Relaxed structures from a DFT study of these cases:
- p-toluidine adsorbed on amorphous HfO2 with 6.7 OH per nm²
- the reaction OH* + toluidine → C7H8N* + H2O (toluidine = p-toluidine) on amorphous HfO2 with 6.7 OH per nm²
- the reaction toluidine → toluidine* (which only swaps a proton with the surface; toluidine = p-toluidine) on amorphous HfO2 with 6.7 OH per nm²

They can include metastable forms and reference structures, such as a clean host or a free molecule. Learned potentials proposed many of the starting structures, and made any amorphous part.

A slab (C7H23Hf28NO63), relaxed in r2SCAN+rVV10 with the first 49 atoms held:
122
Lattice="11.0452 0 0 -0.3012 10.8186 0 0 0 35" pbc="T T F"
H 3.936 6.808 6
O 4.146 7.474 6.655
H 0.503 1.544 7.021
H 2.618 3.776 7.006
O 1.034 0.885 7.479
O 1.971 3.436 7.627
H 6.892 8.544 7.691
O 1.544 9.102 7.87
O 9.528 8.735 8.066
Hf 3.057 7.979 8.209
H 4.377 10.627 8.22
O 2.018 6.307 8.3
O 4.565 9.685 8.312
O 6.901 8.256 8.61
Hf -0.088 9.996 8.558
O 10.165 4.413 8.75
Hf 2.333 1.742 8.914
O 4.261 1.958 8.916
Hf 1.026 4.792 8.981
H 6.879 6.044 8.958
O 9.872 0.572 9.287
O 6.962 5.309 9.578
O 7.57 2.533 9.751
Hf 8.725 8.243 9.782
O 1.72 0.124 9.932
Hf 5.617 9.168 10.042
O 1.548 3.061 10.13
Hf 8.717 4.309 10.109
O 3.958 7.954 10.117
Hf 5.618 2.347 10.356
O 9.403 6.454 10.39
O 10.53 9.066 10.431
O 5.564 0.263 10.567
Hf 8.797 1.012 10.78
O 7.66 9.826 10.836
O 0.983 5.385 10.872
O 5.046 4.194 10.951
O 6.887 7.56 10.973
O 9.74 2.813 11.216
Hf 6.206 5.764 11.69
O 1.466 8.172 11.661
Hf 0.732 10.249 11.7
Hf -0.152 6.857 11.828
Hf 0.517 3.438 11.92
O 7.726 4.499 11.956
O 4.279 2.08 12.061
O 6.846 1.814 12.203
Hf 3.387 7.977 12.179
O 5.192 9.052 12.168
O 9.967 0.165 12.26
O 0.988 1.482 12.343
O 4.174 6.115 12.33
O 2.798 10.178 12.55
Hf 5.162 0.299 12.632
O 10.3 5.041 12.602
Hf 4.022 3.999 12.754
O 9.412 8.1 12.78
Hf 7.384 8.679 12.756
O 2.087 3.88 13.162
O 6.771 6.863 13.484
O 6.689 10.451 13.489
Hf 7.479 3.143 13.605
O 5.761 4.252 13.602
O 0.457 9.911 13.731
O 0.391 6.879 13.914
Hf 10.79 1.07 13.989
O 8.858 1.733 14.236
O -0.075 3.158 14.23
O 3.016 8.11 14.24
O 4.432 0.154 14.528
Hf 10.205 5.158 14.589
Hf 10.155 8.607 14.737
O 8.263 4.714 14.782
O 7.975 8.779 14.838
Hf 2.253 10.086 14.757
H 5.738 4.933 14.879
O 3.187 5.2 15.033
Hf 7.917 0.144 15.128
O 1.569 1.227 15.081
O 6.57 1.888 15.099
Hf 1.849 3.328 15.158
O 3.895 2.857 15.308
Hf 1.917 6.803 15.357
O 9.639 10.538 15.405
Hf 7.405 6.719 15.45
O 9.468 6.865 15.61
O 0.741 5.058 15.815
O 5.819 5.344 15.816
O 1 8.619 15.872
Hf 4.942 1.312 16.087
O 6.257 7.936 16.65
O 3.113 10.677 16.714
O 6.238 10.685 16.675
Hf 4.173 4.63 16.786
H 6.115 9.708 16.815
H 7.503 3.33 16.976
H 5.446 7.533 16.975
O 2.337 3.59 17.245
O 3.019 6.492 17.166
H 2.489 10.775 17.438
H 9.03 1.438 17.453
C 8.41 3.49 17.544
O 5.045 2.779 17.598
H 1.618 4.128 17.602
N 7.829 5.848 17.714
C 9.279 2.44 17.795
H 0.346 0.775 17.9
C 8.721 4.773 17.995
H 6.87 5.609 18.007
H 2.923 6.947 18.004
H 8.102 6.68 18.226
H 5.471 2.941 18.444
C 10.474 2.62 18.494
O 5.046 5.226 18.541
C 9.904 4.973 18.698
C 0.345 1.458 18.753
H 1.366 1.799 18.924
C 10.76 3.907 18.95
H 4.861 6.02 19.043
H 10.158 5.969 19.05
H 0.622 4.077 19.524
H 0.02 0.891 19.631

A slab (C7H23Hf28NO63), relaxed in r2SCAN+rVV10 with the first 49 atoms held:
122
Lattice="11.0452 0 0 -0.3012 10.8186 0 0 0 35" pbc="T T F"
H 3.936 6.808 6
O 4.146 7.474 6.655
H 0.503 1.544 7.021
H 2.618 3.776 7.006
O 1.034 0.885 7.479
O 1.971 3.436 7.627
H 6.892 8.544 7.691
O 1.544 9.102 7.87
O 9.528 8.735 8.066
Hf 3.057 7.979 8.209
H 4.377 10.627 8.22
O 2.018 6.307 8.3
O 4.565 9.685 8.312
O 6.901 8.256 8.61
Hf -0.088 9.996 8.558
O 10.165 4.413 8.75
Hf 2.333 1.742 8.914
O 4.261 1.958 8.916
Hf 1.026 4.792 8.981
H 6.879 6.044 8.958
O 9.872 0.572 9.287
O 6.962 5.309 9.578
O 7.57 2.533 9.751
Hf 8.725 8.243 9.782
O 1.72 0.124 9.932
Hf 5.617 9.168 10.042
O 1.548 3.061 10.13
Hf 8.717 4.309 10.109
O 3.958 7.954 10.117
Hf 5.618 2.347 10.356
O 9.403 6.454 10.39
O 10.53 9.066 10.431
O 5.564 0.263 10.567
Hf 8.797 1.012 10.78
O 7.66 9.826 10.836
O 0.983 5.385 10.872
O 5.046 4.194 10.951
O 6.887 7.56 10.973
O 9.74 2.813 11.216
Hf 6.206 5.764 11.69
O 1.466 8.172 11.661
Hf 0.732 10.249 11.7
Hf -0.152 6.857 11.828
Hf 0.517 3.438 11.92
O 7.726 4.499 11.956
O 4.279 2.08 12.061
O 6.846 1.814 12.203
Hf 3.387 7.977 12.179
O 5.192 9.052 12.168
O 9.96 0.164 12.253
O 0.987 1.481 12.342
O 4.175 6.113 12.335
O 2.792 10.166 12.541
Hf 5.175 0.3 12.638
O 10.293 5.039 12.585
Hf 4.027 3.992 12.773
O 9.397 8.091 12.794
Hf 7.371 8.713 12.764
O 2.082 3.896 13.159
O 6.729 6.895 13.474
O 6.68 10.465 13.541
Hf 7.479 3.12 13.617
O 5.777 4.24 13.607
O 0.45 9.899 13.72
O 0.387 6.867 13.916
Hf 10.777 1.059 13.973
O -0.085 3.156 14.214
O 8.855 1.717 14.283
O 3.009 8.116 14.251
O 4.39 0.191 14.504
Hf 10.22 5.152 14.566
Hf 10.152 8.582 14.739
Hf 2.241 10.083 14.743
O 8.278 4.706 14.783
H 5.797 4.863 14.914
O 7.941 8.759 14.865
O 3.196 5.227 15.024
O 1.533 1.232 15.087
O 6.564 1.879 15.134
Hf 1.852 3.325 15.146
Hf 7.917 0.148 15.233
O 3.877 2.867 15.225
Hf 7.421 6.688 15.38
Hf 1.915 6.807 15.38
O 9.654 10.495 15.367
O 9.464 6.828 15.63
O 0.734 5.04 15.821
O 5.878 5.308 15.834
O 0.975 8.619 15.865
Hf 4.894 1.345 16.068
O 6.069 10.612 16.644
O 3.081 10.689 16.694
H 10.058 3.167 16.828
Hf 4.178 4.7 16.791
H 5.915 9.674 16.856
O 6.661 7.599 16.999
H 9.807 0.759 17.233
O 2.365 3.564 17.23
O 2.915 6.458 17.191
H 2.466 10.751 17.429
N 8.834 0.93 17.473
O 5.046 2.847 17.575
C 9.351 3.297 17.641
H 1.695 4.123 17.64
H 6.054 7.075 17.55
H 9.736 5.388 17.846
H 3.139 6.932 17.995
H 8.508 0.171 18.062
C 8.638 2.189 18.095
H 5.821 2.934 18.143
C 9.163 4.542 18.217
O 4.93 5.595 18.454
H 5.658 5.176 18.92
C 7.736 2.351 19.142
H 7.859 6.834 19.122
C 8.253 4.727 19.263
H 7.192 1.492 19.523
C 7.548 3.61 19.712
C 8.074 6.081 19.885
H 8.984 6.391 20.406
H 6.853 3.715 20.54
H 7.258 6.085 20.608

A slab (C7H23Hf28NO63), relaxed in r2SCAN+rVV10 with the first 49 atoms held:
122
Lattice="11.0452 0 0 -0.3012 10.8186 0 0 0 35" pbc="T T F"
H 3.936 6.808 6
O 4.146 7.474 6.655
H 0.503 1.544 7.021
H 2.618 3.776 7.006
O 1.034 0.885 7.479
O 1.971 3.436 7.627
H 6.892 8.544 7.691
O 1.544 9.102 7.87
O 9.528 8.735 8.066
Hf 3.057 7.979 8.209
H 4.377 10.627 8.22
O 2.018 6.307 8.3
O 4.565 9.685 8.312
O 6.901 8.256 8.61
Hf -0.088 9.996 8.558
O 10.165 4.413 8.75
Hf 2.333 1.742 8.914
O 4.261 1.958 8.916
Hf 1.026 4.792 8.981
H 6.879 6.044 8.958
O 9.872 0.572 9.287
O 6.962 5.309 9.578
O 7.57 2.533 9.751
Hf 8.725 8.243 9.782
O 1.72 0.124 9.932
Hf 5.617 9.168 10.042
O 1.548 3.061 10.13
Hf 8.717 4.309 10.109
O 3.958 7.954 10.117
Hf 5.618 2.347 10.356
O 9.403 6.454 10.39
O 10.53 9.066 10.431
O 5.564 0.263 10.567
Hf 8.797 1.012 10.78
O 7.66 9.826 10.836
O 0.983 5.385 10.872
O 5.046 4.194 10.951
O 6.887 7.56 10.973
O 9.74 2.813 11.216
Hf 6.206 5.764 11.69
O 1.466 8.172 11.661
Hf 0.732 10.249 11.7
Hf -0.152 6.857 11.828
Hf 0.517 3.438 11.92
O 7.726 4.499 11.956
O 4.279 2.08 12.061
O 6.846 1.814 12.203
Hf 3.387 7.977 12.179
O 5.192 9.052 12.168
O 9.974 0.162 12.248
O 0.993 1.484 12.337
O 4.177 6.117 12.337
Hf 5.148 0.296 12.634
O 10.293 5.043 12.603
O 2.798 10.187 12.551
Hf 7.383 8.697 12.746
Hf 4.036 3.983 12.804
O 9.408 8.101 12.798
O 2.081 3.924 13.154
O 6.747 6.89 13.469
O 6.692 10.461 13.493
Hf 7.496 3.135 13.582
O 5.806 4.281 13.596
O 0.457 9.91 13.728
O 0.394 6.877 13.92
Hf 10.79 1.062 13.975
O 8.86 1.718 14.228
O -0.069 3.151 14.21
O 3.017 8.125 14.243
O 4.454 0.141 14.534
Hf 10.243 5.152 14.591
O 8.299 4.68 14.844
Hf 10.167 8.606 14.754
Hf 2.261 10.101 14.761
H 5.81 4.899 14.893
O 7.937 8.768 14.852
O 3.222 5.246 15.025
Hf 7.906 0.141 15.146
O 1.565 1.227 15.065
O 6.583 1.904 15.09
O 3.897 2.859 15.086
Hf 1.864 3.324 15.135
Hf 7.447 6.718 15.387
Hf 1.928 6.818 15.372
O 9.626 10.529 15.385
O 9.482 6.841 15.62
O 0.773 5.037 15.814
O 5.895 5.338 15.821
O 0.995 8.642 15.862
Hf 4.912 1.41 16.046
H 9.173 2.28 16.496
O 3.113 10.765 16.709
O 6.221 10.774 16.703
H 7.728 4.119 16.832
Hf 4.201 4.761 16.798
O 6.752 7.563 17.049
H 6.098 9.88 17.061
O 2.483 3.513 17.19
O 2.961 6.521 17.167
H 0.109 1.035 17.274
H 2.816 0.029 17.457
C 9.605 2.491 17.47
O 5.167 2.935 17.507
H 6.136 7.083 17.625
H 1.775 3.889 17.729
H 6.076 3.136 17.819
N 7.809 4.071 17.846
C 10.735 1.814 17.903
H 3.113 6.967 18.003
H 7.647 4.99 18.242
C 9.012 3.479 18.262
O 4.916 5.617 18.493
H 2.401 1.74 19.048
C 0.285 2.113 19.13
H 5.406 5.071 19.112
H 1.418 0.307 19.4
C 9.609 3.796 19.481
C 1.515 1.38 19.583
C 10.751 3.122 19.899
H 9.174 4.567 20.109
H 1.695 1.52 20.649
H 0.148 3.383 20.855

A slab (C7H23Hf28NO63), relaxed in r2SCAN+rVV10 with the first 49 atoms held:
122
Lattice="11.0452 0 0 -0.3012 10.8186 0 0 0 35" pbc="T T F"
H 3.936 6.808 6
O 4.146 7.474 6.655
H 0.503 1.544 7.021
H 2.618 3.776 7.006
O 1.034 0.885 7.479
O 1.971 3.436 7.627
H 6.892 8.544 7.691
O 1.544 9.102 7.87
O 9.528 8.735 8.066
Hf 3.057 7.979 8.209
H 4.377 10.627 8.22
O 2.018 6.307 8.3
O 4.565 9.685 8.312
O 6.901 8.256 8.61
Hf -0.088 9.996 8.558
O 10.165 4.413 8.75
Hf 2.333 1.742 8.914
O 4.261 1.958 8.916
Hf 1.026 4.792 8.981
H 6.879 6.044 8.958
O 9.872 0.572 9.287
O 6.962 5.309 9.578
O 7.57 2.533 9.751
Hf 8.725 8.243 9.782
O 1.72 0.124 9.932
Hf 5.617 9.168 10.042
O 1.548 3.061 10.13
Hf 8.717 4.309 10.109
O 3.958 7.954 10.117
Hf 5.618 2.347 10.356
O 9.403 6.454 10.39
O 10.53 9.066 10.431
O 5.564 0.263 10.567
Hf 8.797 1.012 10.78
O 7.66 9.826 10.836
O 0.983 5.385 10.872
O 5.046 4.194 10.951
O 6.887 7.56 10.973
O 9.74 2.813 11.216
Hf 6.206 5.764 11.69
O 1.466 8.172 11.661
Hf 0.732 10.249 11.7
Hf -0.152 6.857 11.828
Hf 0.517 3.438 11.92
O 7.726 4.499 11.956
O 4.279 2.08 12.061
O 6.846 1.814 12.203
Hf 3.387 7.977 12.179
O 5.192 9.052 12.168
O 9.961 0.174 12.264
O 0.993 1.489 12.347
O 4.179 6.127 12.351
Hf 5.162 0.303 12.632
O 10.288 5.048 12.6
O 2.786 10.194 12.557
Hf 7.382 8.696 12.743
Hf 4.039 3.954 12.823
O 9.407 8.102 12.792
O 2.069 4.004 13.151
O 6.751 6.896 13.473
O 6.705 10.467 13.478
Hf 7.485 3.147 13.594
O 5.813 4.315 13.605
O 0.444 9.915 13.733
O 0.388 6.885 13.923
Hf 10.777 1.068 13.985
O -0.065 3.16 14.194
O 2.997 8.123 14.249
O 8.854 1.739 14.3
O 4.483 0.062 14.535
Hf 10.245 5.154 14.585
Hf 10.15 8.609 14.744
O 3.864 2.793 14.816
O 8.3 4.704 14.829
O 7.939 8.773 14.845
Hf 2.259 10.096 14.756
H 5.803 4.908 14.925
O 6.526 1.897 15.034
Hf 7.873 0.148 15.147
O 1.535 1.236 15.075
Hf 1.868 3.329 15.105
O 3.241 5.257 15.112
Hf 7.454 6.716 15.386
Hf 1.909 6.825 15.381
O 9.614 10.527 15.418
O 9.491 6.846 15.628
O 0.789 5.035 15.805
O 5.896 5.359 15.851
O 0.973 8.646 15.88
Hf 4.813 1.453 15.964
O 3.346 0.029 16.685
O 6.484 0.026 16.705
H 9.971 1.579 16.768
Hf 4.212 4.882 16.873
O 6.778 7.603 17.038
O 2.685 3.386 17.109
H 9.157 3.872 17.117
H 6.043 9.961 17.079
O 2.908 6.582 17.219
H 2.598 0.252 17.278
O 5.263 3.034 17.381
H 6.217 3.17 17.408
H 0.034 10.658 17.409
C 10.381 2.182 17.568
H 6.187 7.136 17.648
C 9.928 3.477 17.777
H 2.079 3.376 17.865
H 3.051 7.092 18.019
N 0.841 0.354 18.123
H 10.63 6.362 18.33
C 0.317 1.623 18.391
O 4.911 5.748 18.56
H 8.979 5.855 18.63
C 10.44 4.276 18.798
H 0.702 10.603 18.94
C 10.012 5.705 18.952
H 5.539 5.273 19.11
C 0.815 2.402 19.441
C 0.356 3.704 19.631
H 10.099 6.036 19.988
H 1.575 1.993 20.098
H 0.77 4.29 20.446

A slab (C7H23Hf28NO63), relaxed in r2SCAN+rVV10 with the first 49 atoms held:
122
Lattice="11.0452 0 0 -0.3012 10.8186 0 0 0 35" pbc="T T F"
H 3.936 6.808 6
O 4.146 7.474 6.655
H 0.503 1.544 7.021
H 2.618 3.776 7.006
O 1.034 0.885 7.479
O 1.971 3.436 7.627
H 6.892 8.544 7.691
O 1.544 9.102 7.87
O 9.528 8.735 8.066
Hf 3.057 7.979 8.209
H 4.377 10.627 8.22
O 2.018 6.307 8.3
O 4.565 9.685 8.312
O 6.901 8.256 8.61
Hf -0.088 9.996 8.558
O 10.165 4.413 8.75
Hf 2.333 1.742 8.914
O 4.261 1.958 8.916
Hf 1.026 4.792 8.981
H 6.879 6.044 8.958
O 9.872 0.572 9.287
O 6.962 5.309 9.578
O 7.57 2.533 9.751
Hf 8.725 8.243 9.782
O 1.72 0.124 9.932
Hf 5.617 9.168 10.042
O 1.548 3.061 10.13
Hf 8.717 4.309 10.109
O 3.958 7.954 10.117
Hf 5.618 2.347 10.356
O 9.403 6.454 10.39
O 10.53 9.066 10.431
O 5.564 0.263 10.567
Hf 8.797 1.012 10.78
O 7.66 9.826 10.836
O 0.983 5.385 10.872
O 5.046 4.194 10.951
O 6.887 7.56 10.973
O 9.74 2.813 11.216
Hf 6.206 5.764 11.69
O 1.466 8.172 11.661
Hf 0.732 10.249 11.7
Hf -0.152 6.857 11.828
Hf 0.517 3.438 11.92
O 7.726 4.499 11.956
O 4.279 2.08 12.061
O 6.846 1.814 12.203
Hf 3.387 7.977 12.179
O 5.192 9.052 12.168
O 9.953 0.164 12.265
O 0.979 1.478 12.336
O 4.172 6.114 12.333
O 2.794 10.186 12.546
Hf 5.154 0.301 12.632
O 10.295 5.042 12.594
Hf 7.38 8.693 12.743
Hf 4.03 3.995 12.787
O 9.403 8.092 12.786
O 2.085 3.893 13.163
O 6.735 6.886 13.468
O 6.696 10.46 13.48
Hf 7.482 3.125 13.607
O 5.788 4.26 13.606
O 0.449 9.907 13.729
O 0.387 6.88 13.917
Hf 10.784 1.063 13.98
O -0.076 3.156 14.208
O 3.006 8.121 14.243
O 8.86 1.724 14.286
O 4.454 0.112 14.531
Hf 10.232 5.15 14.578
Hf 10.154 8.591 14.74
O 8.288 4.697 14.81
O 7.936 8.761 14.837
Hf 2.253 10.096 14.764
H 5.809 4.874 14.916
O 3.215 5.23 15.021
Hf 7.893 0.128 15.141
O 1.553 1.227 15.063
O 6.551 1.862 15.068
O 3.893 2.86 15.191
Hf 1.851 3.326 15.158
Hf 7.431 6.697 15.379
Hf 1.926 6.808 15.376
O 9.624 10.509 15.402
O 9.47 6.838 15.623
O 0.764 5.054 15.805
O 5.893 5.319 15.838
O 0.976 8.632 15.874
Hf 4.89 1.356 16.059
O 6.226 10.737 16.715
O 3.057 10.781 16.703
H 10.065 1.407 16.767
Hf 4.193 4.722 16.798
H 9.106 3.661 17.032
O 6.698 7.614 16.997
H 6.123 9.824 17.037
O 2.439 3.541 17.207
O 2.956 6.492 17.171
H 2.637 0.18 17.331
C 10.389 2.043 17.58
O 5.116 2.866 17.551
H 6.109 7.112 17.582
H 0.124 10.546 17.554
C 9.858 3.315 17.739
H 1.752 3.925 17.767
H 3.162 6.955 17.986
N 0.902 0.3 18.242
H 5.843 2.921 18.174
H 10.297 6.223 18.232
C 0.298 1.544 18.47
O 4.906 5.592 18.488
H 8.696 5.617 18.6
C 10.263 4.146 18.784
C 9.746 5.55 18.897
H 5.544 5.183 19.075
H 0.787 10.591 19.084
C 0.681 2.35 19.543
C 0.149 3.627 19.687
H 9.836 5.93 19.915
H 1.425 1.991 20.247
H 0.476 4.24 20.521

A slab (C7H23Hf28NO63), relaxed in r2SCAN+rVV10 with the first 49 atoms held:
122
Lattice="11.0452 0 0 -0.3012 10.8186 0 0 0 35" pbc="T T F"
H 3.936 6.808 6
O 4.146 7.474 6.655
H 0.503 1.544 7.021
H 2.618 3.776 7.006
O 1.034 0.885 7.479
O 1.971 3.436 7.627
H 6.892 8.544 7.691
O 1.544 9.102 7.87
O 9.528 8.735 8.066
Hf 3.057 7.979 8.209
H 4.377 10.627 8.22
O 2.018 6.307 8.3
O 4.565 9.685 8.312
O 6.901 8.256 8.61
Hf -0.088 9.996 8.558
O 10.165 4.413 8.75
Hf 2.333 1.742 8.914
O 4.261 1.958 8.916
Hf 1.026 4.792 8.981
H 6.879 6.044 8.958
O 9.872 0.572 9.287
O 6.962 5.309 9.578
O 7.57 2.533 9.751
Hf 8.725 8.243 9.782
O 1.72 0.124 9.932
Hf 5.617 9.168 10.042
O 1.548 3.061 10.13
Hf 8.717 4.309 10.109
O 3.958 7.954 10.117
Hf 5.618 2.347 10.356
O 9.403 6.454 10.39
O 10.53 9.066 10.431
O 5.564 0.263 10.567
Hf 8.797 1.012 10.78
O 7.66 9.826 10.836
O 0.983 5.385 10.872
O 5.046 4.194 10.951
O 6.887 7.56 10.973
O 9.74 2.813 11.216
Hf 6.206 5.764 11.69
O 1.466 8.172 11.661
Hf 0.732 10.249 11.7
Hf -0.152 6.857 11.828
Hf 0.517 3.438 11.92
O 7.726 4.499 11.956
O 4.279 2.08 12.061
O 6.846 1.814 12.203
Hf 3.387 7.977 12.179
O 5.192 9.052 12.168
O 9.967 0.164 12.259
O 0.987 1.481 12.342
O 4.174 6.115 12.329
Hf 5.161 0.299 12.631
O 10.299 5.04 12.599
O 2.799 10.177 12.55
Hf 4.022 4.001 12.755
O 9.411 8.1 12.781
Hf 7.38 8.677 12.759
O 2.088 3.872 13.161
O 6.77 6.863 13.488
O 6.686 10.452 13.492
Hf 7.483 3.142 13.604
O 5.763 4.248 13.603
O 0.457 9.912 13.73
O 0.393 6.878 13.911
Hf 10.788 1.069 13.988
O 8.856 1.728 14.235
O -0.076 3.156 14.226
O 3.016 8.111 14.242
O 4.43 0.164 14.527
Hf 10.21 5.156 14.584
Hf 10.154 8.607 14.734
O 8.271 4.708 14.784
O 7.967 8.776 14.839
Hf 2.253 10.086 14.755
H 5.76 4.923 14.873
O 3.191 5.202 15.013
Hf 7.915 0.141 15.131
O 1.567 1.227 15.082
O 6.572 1.889 15.108
Hf 1.85 3.325 15.156
O 3.895 2.862 15.308
Hf 1.913 6.807 15.362
O 9.636 10.535 15.403
Hf 7.418 6.716 15.461
O 9.48 6.864 15.607
O 0.746 5.052 15.808
O 5.834 5.338 15.811
O 0.999 8.624 15.867
Hf 4.938 1.318 16.088
O 6.359 7.91 16.746
O 3.113 10.679 16.713
O 6.236 10.689 16.682
Hf 4.175 4.658 16.764
H 6.127 9.719 16.857
H 7.517 3.313 16.956
O 2.352 3.604 17.246
O 2.939 6.441 17.186
H 5.753 7.433 17.328
H 9.005 1.387 17.434
H 2.489 10.769 17.439
C 8.423 3.451 17.533
O 5.029 2.796 17.607
H 1.641 4.166 17.584
N 7.893 5.82 17.712
H 0.324 0.691 17.84
C 9.273 2.383 17.777
H 3.152 7.019 17.92
C 8.76 4.726 17.987
H 6.933 5.628 18.041
H 8.213 6.655 18.191
H 5.618 2.943 18.351
O 5.137 5.444 18.421
C 10.476 2.538 18.467
C 0.337 1.364 18.703
C 9.949 4.9 18.689
H 1.363 1.697 18.867
C 10.785 3.817 18.932
H 10.225 5.889 19.041
H 4.812 5.501 19.32
H 0.655 3.968 19.497
H 0.018 0.788 19.576

A slab (C7H21Hf28NO62), relaxed in r2SCAN+rVV10 with the first 49 atoms held:
119
Lattice="11.0452 0 0 -0.3012 10.8186 0 0 0 35" pbc="T T F"
H 3.936 6.808 6
O 4.147 7.473 6.655
H 0.503 1.544 7.021
H 2.618 3.776 7.005
O 1.034 0.885 7.479
O 1.971 3.436 7.627
H 6.892 8.544 7.691
O 1.544 9.102 7.869
O 9.528 8.735 8.066
Hf 3.057 7.979 8.209
H 4.377 10.627 8.22
O 2.018 6.307 8.3
O 4.565 9.685 8.311
O 6.901 8.257 8.61
Hf -0.088 9.996 8.559
O 10.165 4.413 8.75
Hf 2.333 1.742 8.914
O 4.261 1.958 8.916
Hf 1.026 4.792 8.981
H 6.879 6.044 8.958
O 9.872 0.572 9.287
O 6.962 5.309 9.578
O 7.571 2.533 9.751
Hf 8.725 8.243 9.782
O 1.72 0.124 9.932
Hf 5.617 9.168 10.042
O 1.548 3.061 10.13
Hf 8.717 4.309 10.109
O 3.958 7.954 10.117
Hf 5.618 2.347 10.356
O 9.403 6.454 10.389
O 10.53 9.066 10.431
O 5.564 0.263 10.567
Hf 8.797 1.012 10.78
O 7.66 9.826 10.836
O 0.983 5.385 10.872
O 5.046 4.194 10.951
O 6.887 7.56 10.973
O 9.74 2.813 11.216
Hf 6.206 5.764 11.69
O 1.466 8.172 11.661
Hf 0.733 10.249 11.7
Hf -0.152 6.857 11.828
Hf 0.517 3.438 11.92
O 7.726 4.499 11.956
O 4.279 2.079 12.061
O 6.846 1.814 12.203
Hf 3.387 7.977 12.179
O 5.192 9.052 12.168
O 9.967 0.171 12.253
O 0.993 1.481 12.339
O 4.168 6.113 12.329
Hf 5.16 0.297 12.635
O 10.285 5.036 12.58
O 2.795 10.184 12.554
Hf 4.031 3.995 12.778
O 9.407 8.102 12.821
Hf 7.381 8.67 12.759
O 2.086 3.911 13.157
O 6.739 6.869 13.457
O 6.708 10.449 13.484
Hf 7.467 3.138 13.6
O 5.776 4.277 13.618
O 0.448 9.904 13.729
O 0.42 6.852 13.898
Hf 10.783 1.064 13.977
O -0.068 3.146 14.199
O 3.025 8.113 14.244
O 8.853 1.739 14.263
O 4.456 0.111 14.538
Hf 10.245 5.137 14.562
O 8.285 4.704 14.817
Hf 10.167 8.609 14.781
Hf 2.253 10.082 14.754
H 5.706 5.023 14.913
O 7.893 8.726 14.902
O 3.204 5.225 15.042
Hf 7.895 0.148 15.135
O 1.559 1.222 15.074
O 6.544 1.865 15.051
Hf 1.861 3.32 15.142
O 3.891 2.859 15.188
Hf 7.498 6.642 15.389
Hf 1.924 6.797 15.358
O 9.606 10.527 15.365
O 9.518 6.816 15.557
O 0.751 5.025 15.81
O 5.811 5.449 15.834
O 1.005 8.631 15.848
Hf 4.901 1.369 16.053
O 3.105 10.725 16.712
O 6.245 10.802 16.746
Hf 4.169 4.712 16.833
O 2.369 3.556 17.223
O 2.927 6.485 17.192
H 6.107 9.947 17.175
H 2.777 0.04 17.427
O 5.061 2.847 17.538
N 7.253 7.119 17.453
H 8.501 9.452 17.455
H 1.677 4.097 17.622
H 6.728 6.378 17.914
H 2.816 6.924 18.038
C 9.025 8.684 18.008
C 8.408 7.434 18.17
H 10.743 9.91 18.319
H 5.475 2.988 18.393
C 10.286 8.946 18.519
O 4.899 5.251 18.613
C 9.072 6.504 18.985
H 1.944 8.699 18.971
H 4.839 6.085 19.079
H 8.616 5.532 19.153
C -0.065 7.988 19.256
C 10.33 6.778 19.504
C 1.322 8.261 19.76
H 10.831 6.018 20.098
H 1.801 7.346 20.12
H 1.33 8.97 20.593
